Relaxed structures: Fm-3m VN(100) on Fm-3m MgO(100)

1 cell of VN(100) on 1 of MgO(100), with [01-1] along [011]; the film is strained by +2.1% and +2.1% in the plane and −0.9% along its normal. The learned potential PET-MAD placed the film on the substrate, for up to three pairs of terminations. DFT then relaxed up to 6 Å on each side of the interface, with the rest of the substrate held and the rest of the film rigid, and the same atoms of each slab alone.

The interface (9 Mg, 6 N, 9 O and 6 V atoms), relaxed in r2SCAN+rVV10:
30
Lattice="2.9591 0 0 0 2.9591 0 0 0 43.2" pbc="T T F"
Mg 2.956 0 7.089
O 1.477 1.479 7.073
Mg 1.477 1.479 9.177
O 2.956 2.958 9.196
O 1.478 1.479 11.289
Mg 2.957 2.959 11.272
O 0 0 13.372
Mg 1.48 1.48 13.372
Mg 0 0 15.464
O 1.48 1.48 15.464
O 0 0 17.556
Mg 1.48 1.48 17.556
O 1.479 1.478 19.657
Mg 0 2.958 19.657
Mg 1.479 1.477 21.758
O 2.959 2.957 21.756
O 1.479 1.474 23.863
Mg 2.959 2.955 23.856
N 2.959 2.94 25.959
V 1.479 1.522 26.108
V 2.958 2.611 27.936
N 1.479 1.204 28.06
N 0.002 2.82 30.031
V 1.484 1.425 30.055
N 1.472 1.228 32.048
V 2.952 2.708 32.048
N 0.002 2.711 34.069
V 1.481 1.23 34.151
V 2.956 2.71 35.949
N 1.48 1.233 36.175

The strained slab of Fm-3m VN(100) alone (6 N and 6 V atoms), relaxed in r2SCAN+rVV10:
12
Lattice="2.9591 0 0 0 2.9591 0 0 0 24" pbc="T T F"
N 2.951 2.611 6.859
V 1.47 1.16 7.086
V 2.954 2.483 8.941
N 1.474 1.046 8.977
V 1.474 1.266 11.023
N 2.954 2.671 10.989
N 1.47 1.067 12.999
V 2.949 2.546 12.999
N 2.958 2.549 15.02
V 1.478 1.068 15.102
V 2.953 2.549 16.9
N 1.478 1.072 17.126
